Relaxed structures: Pm-3m HoRh(111) on P-3m1 Ge2As2Te5(0001)

3 cells of HoRh(111) on 4 of Ge2As2Te5(0001), with [11-2] along [11-20]; the film is strained by −0.5% and −0.5% in the plane and +0.7% along its normal. The learned potential PET-MAD placed the film on the substrate, for up to three pairs of terminations. DFT then relaxed up to 6 Å on each side of the interface, with the rest of the substrate held and the rest of the film rigid, and the same atoms of each slab alone.

The interface (16 As, 16 Ge, 18 Ho, 18 Rh and 40 Te atoms), relaxed in r2SCAN+rVV10:
108
Lattice="8.222 0 0 -4.111 7.1205 0 0 0 57.6" pbc="T T F"
Te 2.057 1.187 6.877
Te 6.168 1.187 6.877
Te 0.001 4.747 6.877
Te 4.112 4.747 6.877
As 0.001 0.002 8.442
As 4.112 0.002 8.442
As -2.055 3.562 8.442
As 2.056 3.562 8.442
Te 0.004 2.375 10.268
Te 4.115 2.375 10.268
Te -2.051 5.935 10.268
Te 2.06 5.935 10.268
Ge 2.055 1.187 11.966
Ge 6.166 1.187 11.966
Ge 0 4.747 11.966
Ge 4.111 4.747 11.966
Te 0 0 13.739
Te 4.111 0 13.739
Te -2.055 3.56 13.739
Te 2.055 3.56 13.739
Ge 0 2.373 15.513
Ge 4.111 2.373 15.513
Ge -2.055 5.934 15.513
Ge 2.055 5.934 15.513
Te 2.055 1.187 17.214
Te 6.166 1.187 17.214
Te 0 4.747 17.214
Te 4.111 4.747 17.214
As 0 0 19.08
As 4.111 0 19.08
As -2.055 3.56 19.08
As 2.055 3.56 19.08
Te 0 2.373 20.614
Te 4.111 2.373 20.614
Te -2.055 5.934 20.614
Te 2.055 5.934 20.614
Te 2.055 1.187 23.75
Te 6.166 1.187 23.75
Te 0 4.747 23.75
Te 4.111 4.747 23.75
As 0 0 25.284
As 4.111 0 25.284
As -2.055 3.56 25.284
As 2.055 3.56 25.284
Te 0 2.373 27.15
Te 4.111 2.373 27.15
Te -2.055 5.934 27.15
Te 2.055 5.934 27.15
Ge 2.055 1.187 28.851
Ge 6.166 1.187 28.851
Ge 0 4.747 28.851
Ge 4.111 4.747 28.851
Te 0 0 30.625
Te 4.111 0 30.625
Te -2.055 3.56 30.625
Te 2.055 3.56 30.625
Ge 0 2.373 32.398
Ge 4.111 2.373 32.398
Ge -2.055 5.934 32.398
Ge 2.055 5.934 32.398
Te 4.146 4.697 33.978
Te 2.067 1.184 34.105
Te 0.053 4.863 34.067
Te 6.209 1.165 34.209
As 1.389 3.263 35.658
As 7.923 0.204 36.004
As -0.887 2.578 36.417
As -0.377 7.052 37.18
Te 1.947 6.003 37.578
Te 4.431 1.998 38.697
Te -3.182 5.904 39.036
Te 0.247 3.159 39.074
Ho 6.963 0.818 39.985
Ho -0.441 6.111 39.962
Ho 2.883 4.051 40.211
Rh 4.408 1.419 41.345
Rh 0.376 3.851 41.633
Rh 4.321 6.133 41.587
Ho 5.836 3.751 42.149
Ho 1.675 1.319 42.161
Ho 1.659 6.16 42.541
Rh 3.059 3.734 43.245
Rh 7.155 1.379 43.251
Rh -1.072 6.111 43.281
Ho 4.386 1.421 44.261
Ho 0.298 3.684 44.33
Ho 4.461 6.1 44.329
Rh 1.685 1.347 45.188
Rh 5.786 3.723 45.18
Rh 1.674 6.108 45.308
Ho 7.16 1.352 46.231
Ho 3.049 3.725 46.231
Ho -1.062 6.099 46.231
Rh 4.417 1.35 47.216
Rh 0.306 3.723 47.216
Rh 4.417 6.097 47.216
Ho 1.678 1.35 48.166
Ho 5.789 3.724 48.166
Ho 1.678 6.097 48.166
Rh 7.157 1.349 49.194
Rh 3.046 3.722 49.194
Rh -1.065 6.096 49.194
Ho 4.418 1.348 50.34
Ho 0.307 3.721 50.34
Ho 4.418 6.095 50.34
Rh 1.676 1.341 50.766
Rh 5.787 3.715 50.766
Rh 1.676 6.088 50.766

The strained slab of Pm-3m HoRh(111) alone (18 Ho and 18 Rh atoms), relaxed in r2SCAN+rVV10:
36
Lattice="8.222 0 0 -4.111 7.1205 0 0 0 24" pbc="T T F"
Ho 7.156 1.41 6.9
Ho 3.045 3.783 6.9
Ho -1.066 6.157 6.9
Rh 4.412 1.405 7.92
Rh 0.301 3.778 7.92
Rh 4.412 6.152 7.92
Ho 1.667 1.397 8.808
Ho 5.778 3.77 8.808
Ho 1.667 6.144 8.808
Rh 7.147 1.395 9.732
Rh 3.036 3.768 9.732
Rh -1.075 6.142 9.732
Ho 4.406 1.393 10.76
Ho 0.295 3.767 10.76
Ho 4.406 6.14 10.76
Rh 1.663 1.389 11.711
Rh 5.774 3.763 11.711
Rh 1.663 6.136 11.711
Ho 7.144 1.389 12.717
Ho 3.033 3.762 12.717
Ho -1.078 6.136 12.717
Rh 4.401 1.387 13.703
Rh 0.29 3.76 13.703
Rh 4.401 6.134 13.703
Ho 1.662 1.387 14.652
Ho 5.773 3.761 14.652
Ho 1.662 6.134 14.652
Rh 7.141 1.385 15.68
Rh 3.03 3.759 15.68
Rh -1.081 6.133 15.68
Ho 4.402 1.385 16.826
Ho 0.291 3.758 16.826
Ho 4.402 6.132 16.826
Rh 1.66 1.379 17.252
Rh 5.772 3.752 17.252
Rh 1.661 6.125 17.252

The interface (16 As, 16 Ge, 18 Ho, 18 Rh and 40 Te atoms), relaxed in r2SCAN+rVV10:
108
Lattice="8.222 0 0 -4.111 7.1205 0 0 0 57.6" pbc="T T F"
Te 2.057 1.187 7.083
Te 6.168 1.187 7.083
Te 0.001 4.747 7.083
Te 4.112 4.747 7.083
As 0.001 0.002 8.648
As 4.112 0.002 8.648
As -2.055 3.562 8.648
As 2.056 3.562 8.648
Te 0.004 2.375 10.474
Te 4.115 2.375 10.474
Te -2.051 5.935 10.474
Te 2.06 5.935 10.474
Ge 2.055 1.187 12.172
Ge 6.166 1.187 12.172
Ge 0 4.747 12.172
Ge 4.111 4.747 12.172
Te 0 0 13.945
Te 4.111 0 13.945
Te -2.055 3.56 13.945
Te 2.055 3.56 13.945
Ge 0 2.373 15.719
Ge 4.111 2.373 15.719
Ge -2.055 5.934 15.719
Ge 2.055 5.934 15.719
Te 2.055 1.187 17.42
Te 6.166 1.187 17.42
Te 0 4.747 17.42
Te 4.111 4.747 17.42
As 0 0 19.286
As 4.111 0 19.286
As -2.055 3.56 19.286
As 2.055 3.56 19.286
Te 0 2.373 20.82
Te 4.111 2.373 20.82
Te -2.055 5.934 20.82
Te 2.055 5.934 20.82
Te 2.055 1.187 23.956
Te 6.166 1.187 23.956
Te 0 4.747 23.956
Te 4.111 4.747 23.956
As 0 0 25.49
As 4.111 0 25.49
As -2.055 3.56 25.49
As 2.055 3.56 25.49
Te 0 2.373 27.356
Te 4.111 2.373 27.356
Te -2.055 5.934 27.356
Te 2.055 5.934 27.356
Ge 2.055 1.187 29.057
Ge 6.166 1.187 29.057
Ge 0 4.747 29.057
Ge 4.111 4.747 29.057
Te 0 0 30.831
Te 4.111 0 30.831
Te -2.055 3.56 30.831
Te 2.055 3.56 30.831
Ge 0 2.373 32.604
Ge 4.111 2.373 32.604
Ge -2.055 5.934 32.604
Ge 2.055 5.934 32.604
Te 2.062 1.217 34.29
Te 6.236 1.165 34.324
Te 0.025 4.804 34.333
Te 4.123 4.751 34.351
As 2.121 3.39 35.967
As 0.177 6.909 36.143
As 3.853 7.064 36.097
As 6.15 3.57 36.228
Te -0.122 2.184 37.711
Te 4.052 2.467 37.7
Te -1.905 5.935 37.672
Te 1.951 5.889 38.802
Rh 3.244 3.79 39.835
Rh 7.243 0.883 39.866
Rh -0.478 5.797 39.887
Ho -3.415 5.917 40.432
Ho 4.606 1.184 40.479
Ho 0.584 3.394 40.462
Rh 6.073 3.504 41.647
Rh 1.954 5.864 41.593
Rh 1.948 1.129 41.691
Ho 7.412 1.114 42.565
Ho 3.331 3.527 42.557
Ho -0.786 5.859 42.578
Rh 4.686 1.113 43.495
Rh 0.586 3.505 43.493
Rh 4.675 5.876 43.496
Ho 1.942 1.13 44.491
Ho 6.054 3.495 44.485
Ho 1.943 5.872 44.509
Rh 7.42 1.123 45.472
Rh 3.309 3.497 45.472
Rh -0.802 5.87 45.472
Ho 4.681 1.124 46.439
Ho 0.57 3.498 46.439
Ho 4.681 5.871 46.439
Rh 1.938 1.122 47.505
Rh 6.048 3.496 47.505
Rh 1.938 5.869 47.505
Ho 7.418 1.123 48.432
Ho 3.307 3.496 48.432
Ho -0.804 5.87 48.432
Rh 4.677 1.123 49.339
Rh 0.565 3.496 49.339
Rh 4.677 5.87 49.339
Ho 1.934 1.125 50.414
Ho 6.045 3.498 50.414
Ho 1.934 5.872 50.414

The strained slab of Pm-3m HoRh(111) alone (18 Ho and 18 Rh atoms), relaxed in r2SCAN+rVV10:
36
Lattice="8.222 0 0 -4.111 7.1205 0 0 0 24" pbc="T T F"
Rh 6.904 0.25 6.79
Rh 2.807 4.451 6.786
Rh 0.253 5.924 6.789
Ho 4.552 1.403 7.294
Ho 0.448 3.307 7.3
Ho -3.254 5.908 7.294
Rh 1.946 1.155 8.494
Rh 6.057 3.529 8.495
Rh 1.948 5.907 8.761
Ho 7.4 1.108 9.374
Ho 3.281 3.586 9.371
Ho -0.728 5.901 9.373
Rh 4.674 1.171 10.373
Rh 0.574 3.526 10.397
Rh 4.705 5.899 10.373
Ho 1.949 1.16 11.328
Ho 6.058 3.534 11.328
Ho 1.954 5.917 11.435
Rh 7.428 1.16 12.339
Rh 3.317 3.533 12.339
Rh -0.794 5.907 12.339
Ho 4.69 1.16 13.306
Ho 0.579 3.534 13.306
Ho 4.69 5.907 13.306
Rh 1.946 1.159 14.372
Rh 6.057 3.532 14.372
Rh 1.946 5.906 14.372
Ho 7.427 1.159 15.299
Ho 3.316 3.532 15.299
Ho -0.795 5.906 15.299
Rh 4.685 1.159 16.206
Rh 0.574 3.532 16.206
Rh 4.685 5.906 16.206
Ho 1.943 1.161 17.281
Ho 6.054 3.534 17.281
Ho 1.943 5.908 17.281
